Relaxed structures from a DFT study of In on Ag's site in Ag (Fm-3m)

They can include metastable forms and reference structures, such as a clean host or a free molecule. Learned potentials proposed many of the starting structures, and made any amorphous part.

A periodic cell (Ag107In), relaxed in PBEsol:
108
Lattice="0 -12.1608 0 -12.1608 0 0 0 0 -12.1608" pbc="T T T"
Ag -8.102 -10.134 -10.139
Ag -4.067 -10.134 -10.139
In -0.004 -10.134 -10.14
Ag -10.121 -8.09 -10.14
Ag -6.084 -8.101 -10.139
Ag -2.048 -8.089 -10.14
Ag -8.106 -6.075 -10.139
Ag -4.063 -6.075 -10.14
Ag -0.004 -6.071 -10.14
Ag -10.131 -4.054 -10.14
Ag -6.084 -4.054 -10.14
Ag -2.037 -4.054 -10.14
Ag -8.105 -2.032 -10.14
Ag -4.063 -2.033 -10.139
Ag -0.004 -2.037 -10.14
Ag -10.121 -0.018 -10.14
Ag -6.084 -0.007 -10.14
Ag -2.048 -0.018 -10.14
Ag -10.121 -10.135 -8.096
Ag -6.084 -10.134 -8.107
Ag -2.048 -10.134 -8.095
Ag -8.107 -8.104 -8.109
Ag -4.062 -8.104 -8.109
Ag -0.004 -8.09 -8.096
Ag -10.134 -6.076 -8.109
Ag -6.084 -6.077 -8.111
Ag -2.034 -6.076 -8.109
Ag -8.108 -4.054 -8.111
Ag -4.061 -4.054 -8.111
Ag -0.004 -4.054 -8.107
Ag -10.134 -2.031 -8.109
Ag -6.084 -2.03 -8.111
Ag -2.034 -2.031 -8.109
Ag -8.107 -0.004 -8.109
Ag -4.062 -0.004 -8.109
Ag -0.004 -0.018 -8.096
Ag -8.106 -10.134 -6.081
Ag -4.063 -10.134 -6.081
Ag -0.004 -10.134 -6.077
Ag -10.134 -8.104 -6.082
Ag -6.084 -8.106 -6.083
Ag -2.034 -8.104 -6.082
Ag -8.109 -6.078 -6.084
Ag -4.06 -6.078 -6.083
Ag -0.004 -6.075 -6.081
Ag -10.136 -4.054 -6.083
Ag -6.084 -4.054 -6.084
Ag -2.032 -4.054 -6.083
Ag -8.109 -2.029 -6.083
Ag -4.06 -2.03 -6.083
Ag -0.004 -2.033 -6.08
Ag -10.134 -0.004 -6.082
Ag -6.084 -0.002 -6.083
Ag -2.034 -0.004 -6.081
Ag -10.131 -10.134 -4.059
Ag -6.084 -10.134 -4.059
Ag -2.037 -10.134 -4.059
Ag -8.108 -8.106 -4.06
Ag -4.061 -8.106 -4.059
Ag -0.004 -8.101 -4.06
Ag -10.136 -6.078 -4.06
Ag -6.084 -6.079 -4.059
Ag -2.032 -6.078 -4.059
Ag -8.109 -4.054 -4.059
Ag -4.06 -4.054 -4.059
Ag -0.004 -4.054 -4.059
Ag -10.136 -2.03 -4.059
Ag -6.084 -2.029 -4.059
Ag -2.032 -2.03 -4.059
Ag -8.108 -0.002 -4.059
Ag -4.061 -0.002 -4.059
Ag -0.004 -0.007 -4.059
Ag -8.106 -10.134 -2.038
Ag -4.063 -10.134 -2.038
Ag -0.004 -10.134 -2.042
Ag -10.134 -8.104 -2.037
Ag -6.084 -8.106 -2.035
Ag -2.034 -8.104 -2.037
Ag -8.108 -6.078 -2.035
Ag -4.06 -6.078 -2.035
Ag -0.004 -6.075 -2.038
Ag -10.136 -4.054 -2.036
Ag -6.084 -4.054 -2.034
Ag -2.032 -4.054 -2.036
Ag -8.108 -2.03 -2.035
Ag -4.06 -2.03 -2.035
Ag -0.004 -2.032 -2.038
Ag -10.134 -0.004 -2.037
Ag -6.084 -0.002 -2.035
Ag -2.034 -0.004 -2.037
Ag -10.12 -10.134 -0.023
Ag -6.084 -10.134 -0.012
Ag -2.048 -10.134 -0.024
Ag -8.107 -8.104 -0.009
Ag -4.062 -8.104 -0.009
Ag -0.004 -8.09 -0.023
Ag -10.134 -6.076 -0.009
Ag -6.084 -6.078 -0.007
Ag -2.034 -6.076 -0.009
Ag -8.108 -4.054 -0.007
Ag -4.061 -4.054 -0.007
Ag -0.004 -4.054 -0.012
Ag -10.134 -2.031 -0.009
Ag -6.084 -2.03 -0.007
Ag -2.035 -2.032 -0.01
Ag -8.107 -0.004 -0.009
Ag -4.062 -0.004 -0.009
Ag -0.004 -0.018 -0.023
